Relaxed structures from a DFT study of interstitial H in amorphous In-Ga-Zn oxide (In:Ga:Zn = 2:2:1)

They can include metastable forms and reference structures, such as a clean host or a free molecule. Learned potentials proposed many of the starting structures, and made any amorphous part.

A periodic cell (Ga28HIn28O98Zn14, charge -1), relaxed in r2SCAN:
169
Lattice="12.8371 0 0 0 12.8371 0 0 0 12.8371" pbc="T T T"
O 6.287 1.653 0.05
Ga 7.854 0.691 0.334
O 4.668 11.473 0.258
O 0.295 0.113 0.415
O 6.702 9.367 0.448
O 9.319 1.734 0.585
In 5.692 3.838 0.61
O 2.547 4.992 0.581
Ga 11.587 11.941 0.6
Ga 11.203 8.779 0.686
Ga 1.354 9.961 0.793
O 6.227 5.971 0.857
Ga 2.639 3.16 1.088
In 1.064 6.419 1.119
O 9.399 5.046 1.248
O 2.086 8.35 1.22
O 12.378 10.232 1.243
In 8.237 10.611 1.194
O 9.514 8.937 1.277
In 5.466 7.857 1.399
O 3.265 0.878 1.451
O 12.545 4.672 1.519
O 11.979 7.388 1.64
O 2.203 11.287 1.774
Ga 1.452 0.363 1.877
Ga 7.704 5.571 1.855
O 10.327 12.008 1.883
O 7.416 12.507 1.866
Ga 4.041 11.139 2.006
O 7.199 3.736 2.116
Zn 10.982 5.778 2.071
In 9.294 2.993 2.21
O 1.444 2.379 2.335
O 4.217 3.458 2.334
O 11.267 2.421 2.621
O 4.521 9.448 2.675
O 4.179 6.727 2.764
Ga 12.813 3.359 2.855
O 7.633 9.784 3.044
In 4.405 1.356 3.129
O 7.675 6.858 3.114
O 1.248 6.597 3.242
In 2.723 8.204 3.245
Zn 12.366 10.713 3.215
O 0.279 12.784 3.244
In 9.092 8.354 3.344
In 10.874 0.489 3.381
Ga 4.153 5.024 3.42
O 4.755 12.026 3.481
Ga 7.459 0.225 3.634
O 8.951 1.333 3.743
O 10.957 9.246 3.715
O 6.288 1.714 3.855
O 10.513 6.402 3.892
O 0.87 9.427 3.896
In 12.351 7.673 3.974
Ga 6.897 3.489 4.109
O 8.751 4.03 4.079
O 5.765 4.905 4.314
In 6.056 10.209 4.263
O 0.003 4.025 4.566
O 2.914 4.575 4.695
O 11.371 11.68 4.693
O 3.308 1.169 4.847
Zn 6.627 6.567 4.756
O 7.352 11.77 4.922
Zn 1.286 5.55 4.955
Ga 9.707 5.309 5.144
O 5.878 8.235 5.206
O 2.793 8.461 5.324
In 0.368 0.057 5.384
O 11.25 1.372 5.436
Ga 10.529 10.103 5.374
Zn 9.117 2.416 5.491
O 9.1 8.829 5.565
Ga 1.319 9.666 5.707
In 2.649 2.877 5.824
O 0.337 6.96 5.788
O 1.878 11.518 5.763
In 3.92 12.325 5.899
Ga 12.143 3.018 6.002
O 7.076 3.135 6.034
O 10.378 3.884 6.129
O 8.135 6.04 6.073
O 0.877 1.912 6.172
Ga 4.388 8.586 6.151
O 4.722 10.441 6.176
O 12.074 9.472 6.291
Ga 10.542 0.226 6.774
O 8.713 0.947 6.764
O 9.807 11.289 6.771
O 5.811 0.074 6.918
Ga 8.978 7.575 6.879
Ga 6.079 1.854 6.975
O 10.569 6.587 6.972
In 7.699 11.822 7.049
O 4.279 2.361 7.248
O 12.417 12.294 7.391
In 12.378 7.681 7.544
O 2.352 4.154 7.561
In 7.286 4.607 7.65
O 1.491 9.649 7.582
O 12.446 3.812 7.702
O 5.225 5.327 7.738
O 4.156 8.219 7.949
Zn 11.353 10.544 7.882
O 6.752 10.132 7.987
Zn 1.439 11.592 7.99
O 3.373 12.219 8.131
Ga 4.077 4.01 8.182
In 10.756 4.845 8.223
O 10.833 1.318 8.277
In 4.758 10.544 8.521
O 6.776 2.518 8.568
O 8.536 7.875 8.616
Ga 1.071 3.452 8.714
O 9.047 3.91 8.717
Ga 2.442 8.562 8.689
In 8.845 1.722 8.817
O 1.216 7.242 8.864
O 11.616 8.996 9.048
Zn 4.805 6.692 9.07
O 8.238 12.359 9.229
Ga 11.937 0.209 9.275
In 3.527 1.171 9.284
O 1.465 1.762 9.32
Ga 7.393 9.209 9.457
O 10.842 11.537 9.51
O 11.553 6.269 9.597
O 3.227 9.792 9.823
O 4.057 3.229 9.853
O 0.629 11.897 9.856
O 6.24 7.759 10.138
O 1.064 4.525 10.234
In 7.394 5.751 10.241
In 10.123 7.926 10.22
Ga 0.452 6.281 10.264
O 5.327 0.712 10.445
O 3.637 6.234 10.515
O 8.805 9.681 10.522
O 5.902 10.505 10.454
Zn 6.774 12.268 10.463
In 6.421 2.513 10.664
Ga 9.36 11.457 10.673
O 8.436 1.815 10.843
In 12.244 10.233 10.758
Zn 2.367 11.202 10.798
O 11.745 1.146 10.89
H 5.72 7.937 10.958
O 2.824 0.188 11.197
In 2.927 4.416 11.323
O 8.958 6.556 11.314
In 0.907 1.055 11.379
O 6.603 4.303 11.592
Zn 10.187 2.076 11.668
O 11.001 3.835 11.75
O 11.46 8.504 11.747
Zn 2.9 7.624 11.755
O 1.242 10.054 11.823
O 1.116 6.876 11.85
O 10.782 11.233 11.995
Zn 9.825 5.17 12.131
O 8.062 11.99 12.091
Ga 5.414 10.028 12.176
O 1.4 2.799 12.405
O 4.48 8.433 12.366
In 4.42 0.694 12.482
O 4.001 2.929 12.544
Zn 12.632 3.738 12.58

A periodic cell (Ga28HIn28O98Zn14, charge -1), relaxed in HSE06:
169
Lattice="12.8371 0 0 0 12.8371 0 0 0 12.8371" pbc="T T T"
O 6.292 1.632 0.062
Ga 7.857 0.669 0.348
O 4.668 11.475 0.253
O 0.319 0.125 0.41
O 6.646 9.327 0.413
O 9.307 1.726 0.594
In 5.704 3.835 0.624
O 2.531 5.009 0.562
Ga 11.61 11.956 0.591
Ga 11.184 8.79 0.689
Ga 1.342 9.958 0.784
O 6.224 5.979 0.907
Ga 2.647 3.191 1.088
In 1.045 6.433 1.116
O 2.06 8.349 1.225
O 12.373 10.229 1.226
In 8.145 10.561 1.166
O 9.396 5.042 1.263
O 9.501 8.979 1.293
In 5.384 7.845 1.361
O 3.286 0.855 1.474
O 12.556 4.684 1.524
O 11.956 7.394 1.628
O 2.195 11.283 1.757
Ga 1.462 0.366 1.878
Ga 7.707 5.571 1.885
O 10.433 12.036 1.93
O 7.459 12.473 1.873
Ga 4.026 11.139 1.992
O 7.203 3.737 2.116
Zn 10.982 5.778 2.086
In 9.286 2.981 2.211
O 1.447 2.392 2.304
O 4.219 3.464 2.341
O 11.262 2.456 2.642
O 4.489 9.44 2.647
O 4.149 6.723 2.757
Ga 12.825 3.368 2.851
O 7.568 9.746 3.02
In 4.423 1.341 3.133
O 1.226 6.615 3.235
O 7.781 6.806 3.184
In 2.703 8.207 3.235
Zn 12.321 10.727 3.194
O 0.307 12.816 3.265
In 10.911 0.524 3.4
Ga 4.16 5.025 3.431
In 9.077 8.391 3.352
O 4.764 12.008 3.46
Ga 7.485 0.213 3.637
O 8.969 1.322 3.747
O 10.943 9.244 3.724
O 6.31 1.706 3.821
O 10.56 6.38 3.913
O 0.846 9.445 3.896
In 12.346 7.686 3.985
Ga 6.892 3.481 4.119
O 8.742 4.001 4.081
In 6.025 10.222 4.249
O 5.782 4.917 4.3
O 0.043 4.012 4.565
O 2.928 4.578 4.709
O 11.383 11.692 4.705
Zn 6.646 6.581 4.77
O 3.376 1.183 4.872
Zn 1.287 5.559 4.944
O 7.348 11.754 4.916
Ga 9.692 5.293 5.112
O 5.86 8.248 5.189
O 2.8 8.498 5.295
In 0.367 0.049 5.394
Ga 10.534 10.115 5.38
O 11.255 1.378 5.455
Zn 9.135 2.414 5.499
O 9.107 8.831 5.563
Ga 1.327 9.686 5.687
In 2.659 2.875 5.823
O 0.355 6.988 5.785
O 1.888 11.537 5.781
In 3.926 12.344 5.944
Ga 12.161 3.019 5.993
O 7.058 3.135 6.045
O 0.895 1.905 6.146
O 10.405 3.9 6.099
O 8.161 6.031 6.088
Ga 4.382 8.604 6.142
O 4.713 10.455 6.184
O 12.059 9.479 6.298
Ga 10.552 0.221 6.787
O 8.721 0.945 6.772
O 9.8 11.294 6.769
O 5.829 0.084 6.915
Ga 9.01 7.569 6.87
Ga 6.077 1.862 7.001
O 10.602 6.61 7.005
In 7.701 11.83 7.043
O 4.276 2.349 7.272
O 12.411 12.295 7.39
In 12.39 7.706 7.532
O 2.353 4.135 7.556
O 1.478 9.645 7.556
O 12.441 3.784 7.705
In 7.294 4.6 7.669
O 5.224 5.301 7.749
O 4.136 8.21 7.928
Zn 11.346 10.541 7.889
O 6.744 10.156 7.996
Zn 1.439 11.589 7.984
O 3.39 12.228 8.147
Ga 4.07 3.997 8.194
In 10.769 4.852 8.2
O 10.826 1.289 8.301
In 4.754 10.543 8.527
O 6.782 2.518 8.59
O 9.078 3.882 8.65
O 8.559 7.898 8.595
Ga 1.074 3.442 8.71
Ga 2.431 8.567 8.661
In 8.851 1.72 8.813
O 1.203 7.255 8.865
Zn 4.797 6.687 9.053
O 11.621 8.986 9.059
O 8.236 12.355 9.241
Ga 11.932 0.19 9.293
In 3.53 1.174 9.306
O 1.476 1.76 9.326
Ga 7.409 9.202 9.427
O 10.838 11.521 9.518
O 11.539 6.242 9.617
O 3.207 9.802 9.789
O 0.622 11.881 9.842
O 4.029 3.224 9.861
O 6.242 7.765 10.106
O 1.075 4.529 10.214
In 7.388 5.736 10.241
In 10.123 7.912 10.21
Ga 0.441 6.272 10.25
O 5.865 10.516 10.45
O 5.331 0.734 10.464
O 3.635 6.207 10.504
O 8.794 9.674 10.517
Zn 6.764 12.261 10.465
In 6.458 2.504 10.687
Ga 9.35 11.446 10.674
O 8.458 1.82 10.832
In 12.224 10.229 10.765
Zn 2.341 11.204 10.789
O 11.768 1.138 10.899
H 5.734 7.951 10.921
O 2.825 0.191 11.203
In 2.918 4.401 11.319
O 8.961 6.537 11.288
In 0.92 1.073 11.381
O 6.603 4.293 11.61
Zn 10.2 2.072 11.68
Zn 2.878 7.58 11.723
O 11.415 8.525 11.749
O 11.001 3.829 11.785
O 1.084 6.866 11.845
O 1.218 10.061 11.818
O 10.785 11.267 11.991
O 8.05 11.973 12.097
Zn 9.816 5.164 12.151
Ga 5.366 10.022 12.155
O 1.415 2.816 12.387
O 4.425 8.437 12.351
In 4.417 0.702 12.49
O 4.012 2.936 12.566
Zn 12.645 3.753 12.592
